Relaxed surfaces of Sn2Pt5Ag (P4/mmm)

Miller indices refer to the conventional cell with roughly a = 4.1 Å, c = 8.0 Å. A slab's termination, or an adsorbate's site, needn't be the most stable one. Unless it was free, the lattice is the bulk crystal's, which may come from another functional.

A (112) slab (4 Ag, 20 Pt and 8 Sn atoms), relaxed in r2SCAN:
32
Lattice="5.7732 0 0 0 9.8299 0 0 0 21.4122" pbc="T T F"
Ag 2.887 3.295 6.923
Sn 0 3.294 7.084
Sn 2.887 8.188 7.122
Pt 0 8.191 7.223
Pt 1.431 0.799 7.252
Pt 4.342 0.799 7.252
Pt 1.423 5.778 7.338
Pt 4.35 5.778 7.338
Sn 2.887 1.523 9.405
Pt 1.456 3.883 9.436
Pt 4.317 3.883 9.436
Sn 0 6.461 9.543
Ag 0 1.439 9.606
Pt 1.45 8.815 9.565
Pt 4.323 8.815 9.565
Pt 2.887 6.33 9.713
Pt 0 4.853 11.699
Pt 1.437 2.368 11.847
Pt 4.336 2.368 11.847
Ag 2.887 9.745 11.806
Sn 2.887 4.722 11.869
Pt 1.43 7.3 11.976
Pt 4.343 7.3 11.976
Sn 0 9.66 12.007
Pt 1.463 5.405 14.074
Pt 4.31 5.405 14.074
Pt 1.456 0.555 14.16
Pt 4.317 0.555 14.16
Pt 2.887 2.992 14.189
Sn 0 2.995 14.29
Sn 2.887 7.889 14.328
Ag 0 7.888 14.489

A (112) slab with H2O added as an adsorbate (8 Ag, 2 H, 1 O, 40 Pt and 16 Sn atoms), relaxed in r2SCAN with the first 32 atoms held:
67
Lattice="5.7732 9.8299 0 -5.7732 9.8299 0 0 0 21.4122" pbc="T T F"
Ag -2.887 13.125 5.673
Ag 2.887 13.125 5.673
Sn 0 3.294 5.834
Sn 0 13.124 5.834
Sn -2.887 8.188 5.872
Sn 2.887 8.188 5.872
Pt 0 8.191 5.973
Pt -4.342 10.629 6.002
Pt -1.431 10.629 6.002
Pt 1.431 10.629 6.002
Pt 4.342 10.629 6.002
Pt 0 18.021 5.973
Pt -1.423 5.778 6.088
Pt 1.423 5.778 6.088
Pt -1.423 15.608 6.088
Pt 1.423 15.608 6.088
Pt -1.456 3.883 8.186
Pt 1.456 3.883 8.186
Sn -2.887 11.353 8.155
Sn 2.887 11.353 8.155
Pt -1.456 13.713 8.186
Pt 1.456 13.713 8.186
Sn 0 6.461 8.293
Pt -4.323 8.815 8.315
Pt -1.45 8.815 8.315
Pt 1.45 8.815 8.315
Pt 4.323 8.815 8.315
Sn 0 16.291 8.293
Ag 0 1.439 8.356
Ag 0 11.269 8.356
Pt -2.887 6.33 8.463
Pt 2.887 6.33 8.463
Pt 0 14.69 10.441
Pt 0 4.858 10.454
Ag -2.888 9.75 10.55
Ag 2.888 9.75 10.55
Pt -4.338 12.201 10.594
Pt -1.437 12.205 10.602
Pt 1.437 12.205 10.602
Pt 4.338 12.201 10.594
Sn -2.896 14.549 10.611
Sn 2.896 14.549 10.611
Pt -1.43 7.303 10.722
Pt 1.43 7.303 10.722
Pt -1.43 17.131 10.741
Pt 1.43 17.131 10.741
Sn 0 9.66 10.752
Sn 0 19.477 10.767
Pt -1.463 5.405 12.826
Pt 1.463 5.405 12.826
Pt -1.47 15.204 12.81
Pt 1.47 15.204 12.81
Pt -4.317 10.376 12.906
Pt -1.457 10.387 12.903
Pt 1.457 10.387 12.903
Pt 4.317 10.376 12.906
Pt -2.905 12.81 12.944
Pt 2.905 12.81 12.944
Sn 0 2.989 13.043
Sn 0 12.816 13.035
Sn -2.881 7.892 13.066
Sn 2.881 7.892 13.066
Ag 0 7.89 13.234
Ag 0 17.699 13.299
H -0.759 16.054 15.52
H 0.759 16.054 15.52
O 0 16.639 15.65

A (112) slab with NH3 added as an adsorbate (8 Ag, 3 H, 1 N, 40 Pt and 16 Sn atoms), relaxed in r2SCAN with the first 32 atoms held:
68
Lattice="5.7732 9.8299 0 -5.7732 9.8299 0 0 0 21.4122" pbc="T T F"
Ag -2.887 13.125 5.673
Ag 2.887 13.125 5.673
Sn 0 3.294 5.834
Sn 0 13.124 5.834
Sn -2.887 8.188 5.872
Sn 2.887 8.188 5.872
Pt 0 8.191 5.973
Pt -4.342 10.629 6.002
Pt -1.431 10.629 6.002
Pt 1.431 10.629 6.002
Pt 4.342 10.629 6.002
Pt 0 18.021 5.973
Pt -1.423 5.778 6.088
Pt 1.423 5.778 6.088
Pt -1.423 15.608 6.088
Pt 1.423 15.608 6.088
Pt -1.456 3.883 8.186
Pt 1.456 3.883 8.186
Sn -2.887 11.353 8.155
Sn 2.887 11.353 8.155
Pt -1.456 13.713 8.186
Pt 1.456 13.713 8.186
Sn 0 6.461 8.293
Pt -4.323 8.815 8.315
Pt -1.45 8.815 8.315
Pt 1.45 8.815 8.315
Pt 4.323 8.815 8.315
Sn 0 16.291 8.293
Ag 0 1.439 8.356
Ag 0 11.269 8.356
Pt -2.887 6.33 8.463
Pt 2.887 6.33 8.463
Pt 0.046 14.671 10.44
Pt 0.011 4.836 10.454
Ag -2.86 9.765 10.542
Ag 2.903 9.714 10.563
Pt 1.443 12.154 10.568
Pt 4.322 12.175 10.564
Sn 2.892 14.543 10.608
Sn -2.893 14.553 10.614
Pt -1.439 7.291 10.721
Pt 1.413 7.3 10.708
Pt -4.319 12.21 10.681
Pt -1.451 12.249 10.691
Pt -1.445 17.084 10.723
Pt 1.431 17.139 10.725
Sn -0.006 19.465 10.727
Sn 0.012 9.654 10.753
Pt -1.438 5.376 12.819
Pt 1.479 5.445 12.815
Pt -1.417 15.102 12.796
Pt 1.5 15.242 12.831
Pt -4.31 10.191 12.9
Pt 1.5 10.304 12.923
Pt -1.421 10.4 12.907
Pt 4.352 10.358 12.911
Pt 2.873 12.792 12.928
Sn -0.083 2.96 12.984
Sn 0.094 12.778 12.982
Sn -2.889 7.846 13.075
Sn 2.873 7.844 13.07
Pt -3.09 12.679 13.08
Ag -0.032 7.883 13.237
Ag -0.064 17.632 13.225
N -2.827 12.874 15.221
H -2.667 13.853 15.432
H -2.031 12.33 15.535
H -3.649 12.556 15.721
